Relaxed structures from a DFT study of Co on Ru's site at the basal ⟨a⟩ edge dislocation in Ru (P63/mmc)

They can include metastable forms and reference structures, such as a clean host or a free molecule. Learned potentials proposed many of the starting structures, and made any amorphous part.

The defect in the dipole's cell (CoRu743, net moment 1 μB), relaxed in PBEsol with the first 498 atoms held:
744
Lattice="41.8698 0 0 0.0729 25.5336 2.3305 0 0 9.3219" pbc="T T T"
Ru 9.901 5.577 0.554
Ru 4.471 1.298 0.74
Ru 15.733 1.311 0.733
Ru 7.262 1.406 0.698
Ru 10.095 1.443 0.69
Ru 12.938 1.419 0.696
Ru 4.173 5.471 0.749
Ru 16.022 5.474 0.738
Ru 7.103 5.578 0.681
Ru 13.245 5.621 0.669
Ru 24.102 0.865 0.804
Ru 21.319 1.009 0.784
Ru 1.676 1.15 0.764
Ru 18.534 1.159 0.763
Ru 29.698 4.915 0.788
Ru 32.416 4.92 0.789
Ru 26.981 4.971 0.786
Ru 24.264 5.072 0.781
Ru 37.849 5.077 0.781
Ru 21.541 5.201 0.775
Ru 40.57 5.202 0.775
Ru 1.43 5.335 0.768
Ru 18.815 5.339 0.767
Ru 8.628 3.496 1.405
Ru 11.547 3.532 1.365
Ru 0.19 3.17 1.537
Ru 20.036 3.173 1.536
Ru 2.963 3.311 1.514
Ru 17.249 3.324 1.504
Ru 5.788 3.47 1.456
Ru 14.428 3.473 1.461
Ru 31.063 7.032 1.546
Ru 25.691 7.139 1.548
Ru 28.376 7.061 1.546
Ru 33.751 7.065 1.547
Ru 36.436 7.144 1.549
Ru 25.809 11.398 1.529
Ru 23.187 11.537 1.545
Ru 23.345 15.846 1.531
Ru 25.554 2.906 1.566
Ru 22.799 3.031 1.552
Ru 23.013 7.254 1.551
Ru 39.115 7.257 1.551
Ru 20.35 7.39 1.56
Ru 41.782 7.389 1.557
Ru 2.553 7.53 1.575
Ru 17.712 7.539 1.58
Ru 5.15 7.698 1.622
Ru 15.136 7.723 1.636
Ru 20.576 11.691 1.563
Ru 41.578 11.687 1.561
Ru 2.316 11.837 1.58
Ru 17.971 11.848 1.583
Ru 4.92 11.984 1.602
Ru 15.368 11.998 1.605
Ru 7.533 12.089 1.621
Ru 10.146 12.115 1.636
Ru 12.755 12.094 1.623
Ru 20.738 16.004 1.55
Ru 18.112 16.15 1.561
Ru 4.835 16.262 1.568
Ru 7.493 16.35 1.574
Ru 15.468 16.273 1.569
Ru 10.153 16.38 1.577
Ru 12.812 16.356 1.575
Ru 7.663 7.888 1.708
Ru 12.62 7.874 1.74
Ru 10.159 7.818 1.769
Ru 11.422 5.6 2.842
Ru 8.68 5.588 2.918
Ru 8.665 1.425 3.028
Ru 11.523 1.447 3.008
Ru 14.332 1.374 3.049
Ru 5.598 5.536 3.048
Ru 25.491 0.802 3.143
Ru 22.711 0.936 3.125
Ru 19.927 1.083 3.104
Ru 3.072 1.224 3.084
Ru 17.135 1.235 3.081
Ru 5.876 1.366 3.051
Ru 28.34 4.937 3.118
Ru 31.057 4.91 3.119
Ru 25.622 5.018 3.114
Ru 36.492 5.023 3.114
Ru 22.904 5.135 3.109
Ru 39.209 5.138 3.109
Ru 0.062 5.268 3.103
Ru 20.179 5.269 3.102
Ru 2.804 5.402 3.094
Ru 17.424 5.408 3.087
Ru 14.637 5.551 3.055
Ru 28.409 9.181 3.082
Ru 31.069 9.156 3.08
Ru 33.728 9.185 3.083
Ru 25.753 9.265 3.088
Ru 36.386 9.271 3.089
Ru 23.11 9.389 3.096
Ru 39.031 9.393 3.096
Ru 20.483 9.535 3.108
Ru 41.662 9.532 3.106
Ru 2.405 9.682 3.123
Ru 17.877 9.694 3.126
Ru 23.251 13.691 3.074
Ru 20.646 13.848 3.094
Ru 2.259 13.991 3.11
Ru 18.035 14.002 3.112
Ru 4.883 14.128 3.126
Ru 15.413 14.139 3.127
Ru 7.516 14.218 3.138
Ru 12.781 14.225 3.141
Ru 10.149 14.255 3.145
Ru 23.505 17.998 3.076
Ru 20.871 18.149 3.099
Ru 18.208 18.285 3.106
Ru 4.784 18.389 3.108
Ru 15.529 18.399 3.109
Ru 7.47 18.469 3.11
Ru 10.157 18.503 3.111
Ru 12.845 18.476 3.11
Ru 21.185 22.365 3.122
Ru 18.419 22.509 3.104
Ru 4.67 22.621 3.091
Ru 15.664 22.633 3.09
Ru 7.418 22.709 3.08
Ru 10.166 22.745 3.076
Ru 12.916 22.717 3.08
Ru 4.992 9.849 3.151
Ru 15.295 9.866 3.158
Ru 7.577 9.971 3.202
Ru 10.145 9.992 3.228
Ru 12.716 9.982 3.209
Ru 10.095 3.496 3.707
Ru 12.965 3.523 3.729
Ru 4.374 3.387 3.818
Ru 15.847 3.402 3.819
Ru 7.219 3.535 3.766
Ru 6.004 24.78 3.836
Ru 14.339 24.794 3.835
Ru 8.776 24.852 3.818
Ru 11.563 24.857 3.816
Ru 26.929 2.857 3.902
Ru 24.178 2.965 3.89
Ru 21.42 3.101 3.875
Ru 40.679 3.101 3.876
Ru 1.574 3.241 3.858
Ru 18.645 3.248 3.851
Ru 29.719 7.038 3.877
Ru 32.407 7.041 3.877
Ru 27.032 7.095 3.877
Ru 35.094 7.098 3.878
Ru 24.351 7.192 3.88
Ru 37.776 7.198 3.88
Ru 21.679 7.32 3.885
Ru 40.451 7.322 3.884
Ru 1.236 7.458 3.894
Ru 19.028 7.463 3.896
Ru 3.858 7.61 3.922
Ru 16.419 7.627 3.931
Ru 27.124 11.348 3.852
Ru 24.496 11.463 3.868
Ru 21.881 11.614 3.884
Ru 1.012 11.762 3.901
Ru 19.273 11.769 3.903
Ru 3.618 11.914 3.922
Ru 16.671 11.926 3.925
Ru 6.225 12.043 3.942
Ru 14.065 12.057 3.946
Ru 22.046 15.927 3.871
Ru 19.427 16.079 3.886
Ru 3.511 16.205 3.895
Ru 16.792 16.215 3.895
Ru 6.163 16.311 3.901
Ru 14.141 16.321 3.902
Ru 8.823 16.374 3.906
Ru 11.482 16.376 3.906
Ru 22.414 20.2 3.89
Ru 19.677 20.339 3.882
Ru 3.369 20.455 3.876
Ru 16.955 20.466 3.876
Ru 6.086 20.557 3.871
Ru 8.803 20.618 3.868
Ru 11.521 20.618 3.868
Ru 14.239 20.567 3.871
Ru 22.684 24.381 3.895
Ru 19.899 24.53 3.872
Ru 3.228 24.663 3.855
Ru 17.116 24.674 3.852
Ru 6.408 7.809 3.983
Ru 13.884 7.835 4.021
Ru 8.841 12.116 3.961
Ru 11.449 12.112 3.962
Ru 8.9 7.882 4.086
Ru 11.399 7.853 4.086
Ru 10.269 5.571 5.209
Ru 13.051 5.58 5.301
Ru 21.319 1.009 5.445
Ru 1.677 1.151 5.426
Ru 18.533 1.158 5.423
Ru 4.471 1.296 5.399
Ru 15.732 1.314 5.398
Ru 7.263 1.408 5.362
Ru 10.099 1.441 5.35
Ru 12.938 1.415 5.354
Ru 29.699 4.918 5.45
Ru 32.417 4.917 5.449
Ru 26.981 4.971 5.446
Ru 24.264 5.072 5.442
Ru 37.85 5.078 5.442
Ru 21.542 5.2 5.436
Ru 40.57 5.203 5.437
Ru 1.424 5.335 5.429
Ru 18.805 5.34 5.428
Ru 4.2 5.466 5.408
Ru 16.055 5.485 5.403
Ru 6.974 5.611 5.356
Ru 27.08 9.217 5.416
Ru 29.738 9.161 5.411
Ru 32.398 9.161 5.412
Ru 35.058 9.222 5.416
Ru 24.429 9.324 5.422
Ru 37.711 9.328 5.423
Ru 21.794 9.461 5.431
Ru 40.349 9.462 5.431
Ru 1.101 9.605 5.444
Ru 19.177 9.613 5.447
Ru 24.552 13.614 5.393
Ru 21.949 13.77 5.415
Ru 19.341 13.926 5.434
Ru 3.57 14.062 5.449
Ru 22.193 18.076 5.422
Ru 19.542 18.219 5.433
Ru 3.444 18.335 5.437
Ru 16.87 18.346 5.438
Ru 6.126 18.435 5.439
Ru 14.188 18.442 5.44
Ru 8.813 18.493 5.441
Ru 11.502 18.498 5.441
Ru 19.799 22.439 5.442
Ru 3.295 22.563 5.428
Ru 17.041 22.574 5.428
Ru 6.044 22.671 5.416
Ru 8.793 22.734 5.408
Ru 11.54 22.739 5.406
Ru 14.29 22.681 5.415
Ru 24.102 0.865 5.465
Ru 3.703 9.761 5.466
Ru 16.585 9.782 5.469
Ru 6.28 9.925 5.505
Ru 14.003 9.938 5.516
Ru 16.725 14.076 5.45
Ru 6.198 14.183 5.463
Ru 8.833 14.246 5.474
Ru 14.098 14.19 5.466
Ru 11.465 14.251 5.474
Ru 22.573 22.291 5.466
Ru 8.864 9.995 5.552
Ru 11.425 9.997 5.553
Ru 8.654 3.524 6.037
Ru 5.778 3.46 6.131
Ru 11.563 3.492 6.06
Ru 14.411 3.491 6.104
Ru 10.173 24.868 6.145
Ru 25.555 2.905 6.227
Ru 22.8 3.03 6.213
Ru 0.189 3.17 6.199
Ru 20.034 3.174 6.195
Ru 2.968 3.313 6.171
Ru 17.253 3.323 6.17
Ru 31.063 7.032 6.207
Ru 25.691 7.139 6.209
Ru 28.375 7.061 6.207
Ru 33.75 7.065 6.208
Ru 36.436 7.144 6.209
Ru 23.013 7.254 6.212
Ru 39.115 7.258 6.212
Ru 20.35 7.39 6.219
Ru 41.782 7.389 6.219
Ru 2.556 7.528 6.234
Ru 17.717 7.541 6.242
Ru 25.809 11.4 6.19
Ru 23.187 11.538 6.206
Ru 20.576 11.691 6.224
Ru 41.578 11.687 6.222
Ru 2.316 11.837 6.241
Ru 17.971 11.849 6.244
Ru 23.345 15.846 6.192
Ru 20.739 16.005 6.21
Ru 18.112 16.15 6.222
Ru 4.835 16.262 6.229
Ru 7.493 16.349 6.235
Ru 15.468 16.273 6.23
Ru 10.152 16.38 6.238
Ru 12.812 16.356 6.235
Ru 21.04 20.27 6.215
Ru 18.316 20.404 6.209
Ru 4.727 20.509 6.204
Ru 15.597 20.52 6.204
Ru 7.445 20.594 6.2
Ru 10.162 20.626 6.198
Ru 12.879 20.6 6.2
Ru 24.083 24.305 6.236
Ru 21.291 24.456 6.213
Ru 18.507 24.604 6.193
Ru 4.617 24.726 6.174
Ru 15.727 24.736 6.174
Ru 7.388 24.823 6.159
Ru 12.949 24.831 6.153
Ru 5.148 7.696 6.282
Ru 15.139 7.734 6.302
Ru 4.92 11.984 6.263
Ru 15.369 11.998 6.266
Ru 7.533 12.088 6.28
Ru 10.145 12.115 6.297
Ru 12.755 12.094 6.286
Ru 10.139 7.82 6.431
Ru 7.669 7.877 6.381
Ru 12.633 7.89 6.387
Ru 8.727 5.606 7.514
Ru 11.46 5.591 7.553
Ru 3.073 1.223 7.745
Ru 17.135 1.237 7.741
Ru 5.872 1.363 7.715
Ru 8.673 1.441 7.674
Ru 11.529 1.432 7.689
Ru 14.325 1.382 7.705
Ru 5.578 5.539 7.727
Ru 14.614 5.551 7.693
Ru 28.409 9.181 7.743
Ru 31.068 9.156 7.74
Ru 33.728 9.184 7.744
Ru 25.753 9.266 7.749
Ru 23.251 13.691 7.735
Ru 23.509 18.001 7.739
Ru 7.418 22.709 7.742
Ru 10.167 22.744 7.737
Ru 12.915 22.716 7.74
Ru 25.493 0.8 7.807
Ru 22.712 0.935 7.785
Ru 19.926 1.083 7.765
Ru 28.34 4.937 7.779
Ru 31.057 4.91 7.78
Ru 25.622 5.018 7.775
Ru 36.492 5.023 7.775
Ru 22.904 5.135 7.77
Ru 39.209 5.138 7.77
Ru 0.06 5.268 7.764
Ru 20.178 5.269 7.763
Ru 2.807 5.401 7.752
Ru 17.427 5.41 7.752
Ru 36.386 9.271 7.75
Ru 23.109 9.389 7.757
Ru 39.031 9.393 7.757
Ru 20.483 9.535 7.768
Ru 41.662 9.532 7.768
Ru 2.405 9.682 7.783
Ru 17.878 9.694 7.788
Ru 4.992 9.846 7.812
Ru 15.296 9.871 7.82
Ru 20.646 13.849 7.755
Ru 2.259 13.991 7.771
Ru 18.035 14.002 7.772
Ru 4.883 14.127 7.786
Ru 15.413 14.14 7.789
Ru 7.516 14.219 7.8
Ru 12.781 14.225 7.801
Ru 10.149 14.255 7.806
Ru 20.871 18.149 7.758
Ru 18.207 18.285 7.767
Ru 4.785 18.389 7.769
Ru 15.53 18.399 7.77
Ru 7.469 18.47 7.771
Ru 10.158 18.503 7.772
Ru 12.845 18.476 7.771
Ru 21.182 22.366 7.782
Ru 18.419 22.508 7.765
Ru 4.671 22.622 7.751
Ru 15.664 22.633 7.752
Ru 7.572 9.978 7.861
Ru 10.147 9.992 7.889
Ru 12.711 9.979 7.872
Ru 7.233 3.523 8.403
Ru 10.09 3.501 8.373
Ru 12.978 3.547 8.415
Ru 21.419 3.101 8.536
Ru 40.678 3.101 8.538
Ru 1.576 3.241 8.517
Ru 18.647 3.249 8.515
Ru 4.365 3.387 8.488
Ru 15.836 3.402 8.469
Ru 29.719 7.039 8.538
Ru 32.407 7.04 8.538
Ru 27.032 7.094 8.539
Ru 35.094 7.1 8.539
Ru 24.351 7.193 8.541
Ru 37.776 7.197 8.541
Ru 21.679 7.32 8.545
Ru 40.451 7.322 8.545
Ru 27.124 11.346 8.514
Ru 24.496 11.464 8.529
Ru 21.881 11.613 8.545
Ru 22.045 15.927 8.533
Ru 19.428 16.078 8.547
Ru 19.678 20.338 8.543
Ru 3.37 20.455 8.537
Ru 16.956 20.466 8.537
Ru 6.086 20.557 8.532
Ru 8.803 20.615 8.529
Ru 11.521 20.622 8.529
Ru 14.238 20.566 8.532
Ru 19.899 24.531 8.533
Ru 3.229 24.663 8.515
Ru 17.116 24.675 8.513
Ru 6.003 24.781 8.498
Ru 8.778 24.85 8.479
Ru 14.338 24.793 8.495
Ru 11.565 24.858 8.479
Ru 26.929 2.857 8.563
Ru 24.178 2.964 8.551
Ru 1.237 7.458 8.554
Ru 19.03 7.463 8.559
Ru 3.858 7.607 8.583
Ru 16.42 7.631 8.595
Ru 1.012 11.762 8.562
Ru 19.273 11.769 8.564
Ru 3.618 11.912 8.583
Ru 16.671 11.928 8.587
Ru 6.224 12.047 8.604
Ru 8.841 12.112 8.62
Ru 11.449 12.118 8.625
Ru 14.064 12.053 8.607
Ru 3.511 16.204 8.556
Ru 16.792 16.216 8.557
Ru 6.163 16.312 8.562
Ru 14.141 16.32 8.564
Ru 8.823 16.373 8.567
Ru 11.483 16.377 8.567
Ru 22.405 20.2 8.551
Ru 22.684 24.38 8.554
Ru 6.411 7.811 8.66
Ru 13.888 7.837 8.66
Ru 8.905 7.877 8.739
Ru 11.405 7.865 8.753
Ru 27.08 9.218 10.076
Ru 29.738 9.159 10.072
Ru 32.398 9.162 10.073
Ru 35.058 9.221 10.077
Ru 24.429 9.323 10.083
Ru 37.71 9.328 10.084
Ru 21.794 9.461 10.093
Ru 40.349 9.461 10.092
Ru 1.102 9.605 10.105
Ru 19.177 9.613 10.107
Ru 3.701 9.763 10.126
Ru 16.581 9.779 10.133
Ru 24.551 13.611 10.053
Ru 21.949 13.771 10.076
Ru 19.341 13.926 10.095
Ru 3.57 14.063 10.11
Ru 16.725 14.075 10.112
Ru 6.198 14.181 10.124
Ru 8.833 14.248 10.134
Ru 11.465 14.249 10.136
Ru 14.098 14.192 10.126
Ru 22.192 18.076 10.081
Ru 19.542 18.219 10.095
Ru 3.444 18.335 10.098
Ru 16.87 18.346 10.099
Ru 6.126 18.434 10.101
Ru 14.188 18.444 10.101
Ru 8.813 18.495 10.102
Ru 11.502 18.497 10.102
Ru 22.571 22.291 10.124
Ru 19.8 22.439 10.104
Ru 3.295 22.563 10.089
Ru 17.041 22.575 10.089
Ru 6.044 22.671 10.077
Ru 8.793 22.735 10.068
Ru 11.541 22.739 10.069
Ru 14.289 22.68 10.076
Ru 6.283 9.923 10.167
Ru 14.004 9.938 10.177
Ru 8.863 10.001 10.21
Ru 11.424 9.991 10.218
Ru 4.617 24.724 10.837
Ru 15.725 24.739 10.833
Ru 7.392 24.823 10.816
Ru 12.953 24.833 10.817
Ru 10.167 24.869 10.807
Ru 21.041 20.27 10.877
Ru 18.316 20.404 10.87
Ru 4.728 20.509 10.865
Ru 15.597 20.52 10.865
Ru 7.445 20.593 10.861
Ru 10.162 20.626 10.859
Ru 12.88 20.6 10.861
Ru 24.082 24.303 10.898
Ru 21.292 24.456 10.874
Ru 18.506 24.604 10.854
Ru 26.879 0.746 0.822
Ru 29.653 0.677 0.84
Ru 32.439 0.682 0.839
Ru 35.213 0.748 0.821
Ru 37.986 0.865 0.803
Ru 40.766 1.007 0.784
Ru 35.133 4.976 0.785
Ru 31.079 15.549 1.428
Ru 28.514 15.56 1.448
Ru 28.441 11.313 1.517
Ru 31.073 11.283 1.512
Ru 33.706 11.317 1.518
Ru 36.338 11.406 1.531
Ru 38.963 11.54 1.545
Ru 33.652 15.574 1.465
Ru 25.928 15.669 1.499
Ru 36.235 15.682 1.502
Ru 38.82 15.848 1.532
Ru 41.431 15.998 1.549
Ru 28.304 2.821 1.577
Ru 31.051 2.791 1.58
Ru 33.8 2.821 1.576
Ru 36.547 2.909 1.567
Ru 39.298 3.032 1.553
Ru 2.19 16.139 1.56
Ru 28.595 17.648 2.933
Ru 31.094 17.718 2.885
Ru 28.469 13.444 3.033
Ru 31.081 13.426 3.022
Ru 33.69 13.453 3.038
Ru 33.58 17.709 2.951
Ru 26.086 17.809 3.02
Ru 36.087 17.821 3.029
Ru 36.598 0.798 3.143
Ru 39.375 0.935 3.124
Ru 0.286 1.078 3.105
Ru 33.775 4.94 3.117
Ru 25.854 13.541 3.052
Ru 36.301 13.55 3.055
Ru 38.907 13.692 3.075
Ru 41.515 13.843 3.094
Ru 38.674 17.997 3.08
Ru 41.31 18.143 3.099
Ru 2.106 18.274 3.105
Ru 23.963 22.217 3.147
Ru 38.248 22.215 3.146
Ru 41.025 22.36 3.121
Ru 1.917 22.498 3.104
Ru 28.269 0.706 3.164
Ru 31.045 0.664 3.172
Ru 33.829 0.708 3.159
Ru 26.803 22.047 3.214
Ru 35.413 22.049 3.206
Ru 29.645 22.045 3.256
Ru 32.568 21.998 3.295
Ru 29.758 11.287 3.844
Ru 32.389 11.292 3.844
Ru 29.801 15.542 3.765
Ru 27.222 15.602 3.803
Ru 32.365 15.557 3.762
Ru 34.944 15.615 3.811
Ru 24.639 15.757 3.849
Ru 29.679 2.797 3.911
Ru 32.426 2.8 3.909
Ru 35.174 2.861 3.902
Ru 37.922 2.966 3.89
Ru 35.023 11.353 3.855
Ru 37.651 11.47 3.868
Ru 40.271 11.613 3.883
Ru 37.524 15.765 3.85
Ru 40.122 15.923 3.872
Ru 0.874 16.07 3.886
Ru 25.158 20.054 3.914
Ru 37.031 20.055 3.91
Ru 39.784 20.195 3.889
Ru 0.65 20.329 3.882
Ru 25.484 24.225 3.92
Ru 36.739 24.225 3.918
Ru 39.537 24.378 3.893
Ru 0.449 24.523 3.873
Co 34.26 19.933 3.981
Ru 28.161 19.958 4.016
Ru 28.276 24.123 3.964
Ru 31.119 24.088 3.967
Ru 33.95 24.116 3.957
Ru 30.906 19.955 4.115
Ru 29.827 17.683 5.234
Ru 32.321 17.665 5.234
Ru 27.341 17.702 5.302
Ru 34.811 17.748 5.306
Ru 40.766 1.007 5.445
Ru 35.133 4.975 5.447
Ru 29.775 13.427 5.356
Ru 32.382 13.426 5.355
Ru 27.158 13.481 5.373
Ru 34.998 13.494 5.375
Ru 37.604 13.62 5.396
Ru 40.21 13.769 5.416
Ru 0.951 13.918 5.433
Ru 24.805 17.913 5.389
Ru 37.37 17.918 5.393
Ru 39.986 18.072 5.423
Ru 0.771 18.21 5.433
Ru 0.538 22.43 5.442
Ru 26.879 0.745 5.482
Ru 29.655 0.679 5.501
Ru 32.442 0.679 5.499
Ru 35.213 0.749 5.481
Ru 37.987 0.865 5.464
Ru 33.998 21.981 5.533
Ru 25.369 22.137 5.498
Ru 36.84 22.136 5.499
Ru 39.641 22.289 5.462
Ru 28.247 22.015 5.588
Ru 31.118 22.036 5.608
Ru 31.081 15.55 6.09
Ru 28.508 15.554 6.112
Ru 33.649 15.571 6.109
Ru 28.303 2.821 6.237
Ru 31.053 2.79 6.241
Ru 33.8 2.822 6.239
Ru 36.548 2.909 6.227
Ru 39.299 3.032 6.214
Ru 28.441 11.313 6.177
Ru 31.073 11.283 6.173
Ru 33.706 11.318 6.179
Ru 36.338 11.405 6.191
Ru 38.962 11.541 6.206
Ru 25.928 15.674 6.161
Ru 36.229 15.692 6.162
Ru 38.818 15.849 6.194
Ru 41.431 15.998 6.21
Ru 2.19 16.139 6.222
Ru 23.794 20.13 6.231
Ru 38.412 20.128 6.228
Ru 41.157 20.262 6.215
Ru 2.009 20.393 6.209
Ru 38.142 24.301 6.235
Ru 40.929 24.452 6.214
Ru 1.839 24.594 6.195
Ru 26.579 19.988 6.261
Ru 35.621 19.986 6.26
Ru 29.694 24.086 6.309
Ru 32.554 24.104 6.289
Ru 26.884 24.164 6.269
Ru 35.335 24.158 6.268
Ru 32.524 19.942 6.408
Ru 29.775 19.937 6.479
Ru 33.568 17.648 7.601
Ru 28.605 17.663 7.581
Ru 31.068 17.717 7.558
Ru 28.468 13.444 7.696
Ru 31.078 13.423 7.683
Ru 25.854 13.541 7.713
Ru 33.689 13.45 7.695
Ru 36.302 13.55 7.714
Ru 38.906 13.693 7.736
Ru 26.088 17.818 7.684
Ru 36.077 17.827 7.7
Ru 38.67 17.999 7.74
Ru 28.264 0.705 7.822
Ru 31.051 0.666 7.833
Ru 33.825 0.704 7.825
Ru 36.598 0.804 7.803
Ru 39.376 0.935 7.785
Ru 0.285 1.078 7.766
Ru 33.774 4.939 7.779
Ru 41.515 13.843 7.755
Ru 41.31 18.142 7.759
Ru 2.106 18.274 7.767
Ru 23.968 22.215 7.814
Ru 38.247 22.216 7.808
Ru 41.026 22.36 7.781
Ru 1.917 22.498 7.766
Ru 32.583 22.042 7.917
Ru 26.785 22.065 7.855
Ru 35.417 22.053 7.863
Ru 29.671 22.005 7.955
Ru 29.8 15.545 8.423
Ru 32.363 15.541 8.431
Ru 29.758 11.289 8.504
Ru 32.389 11.29 8.506
Ru 35.022 11.355 8.515
Ru 37.651 11.47 8.529
Ru 40.271 11.613 8.544
Ru 27.219 15.6 8.465
Ru 34.941 15.612 8.471
Ru 24.642 15.761 8.508
Ru 37.523 15.766 8.51
Ru 40.122 15.924 8.533
Ru 0.874 16.07 8.547
Ru 39.788 20.195 8.55
Ru 0.648 20.329 8.543
Ru 0.449 24.523 8.534
Ru 29.678 2.797 8.57
Ru 32.425 2.799 8.572
Ru 35.174 2.861 8.564
Ru 37.922 2.967 8.551
Ru 27.965 19.915 8.647
Ru 25.193 20.064 8.579
Ru 37.028 20.06 8.572
Ru 28.279 24.119 8.621
Ru 31.119 24.092 8.628
Ru 33.954 24.122 8.623
Ru 25.483 24.229 8.585
Ru 36.74 24.228 8.579
Ru 39.539 24.379 8.555
Ru 34.084 19.957 8.654
Ru 31.325 19.958 8.772
Ru 29.824 17.671 9.889
Ru 32.323 17.672 9.897
Ru 29.775 13.42 10.016
Ru 32.384 13.43 10.021
Ru 27.159 13.485 10.034
Ru 34.997 13.492 10.037
Ru 27.338 17.702 9.983
Ru 34.819 17.718 9.976
Ru 24.804 17.909 10.047
Ru 37.369 17.919 10.046
Ru 37.605 13.618 10.055
Ru 40.21 13.769 10.076
Ru 0.952 13.917 10.094
Ru 39.987 18.072 10.084
Ru 0.771 18.209 10.094
Ru 39.64 22.289 10.123
Ru 0.539 22.43 10.103
Ru 28.235 21.992 10.222
Ru 33.985 22.011 10.242
Ru 25.38 22.137 10.171
Ru 36.846 22.136 10.156
Ru 31.113 22.037 10.265
Ru 26.604 19.988 10.946
Ru 35.626 19.983 10.926
Ru 23.79 20.128 10.888
Ru 38.412 20.127 10.888
Ru 41.157 20.263 10.876
Ru 2.009 20.394 10.87
Ru 26.891 24.157 10.934
Ru 35.345 24.161 10.932
Ru 38.14 24.303 10.896
Ru 40.93 24.451 10.875
Ru 1.839 24.594 10.855
Ru 29.685 24.106 10.951
Ru 32.539 24.087 10.97
Ru 29.737 19.948 11.081
Ru 32.503 19.942 11.132
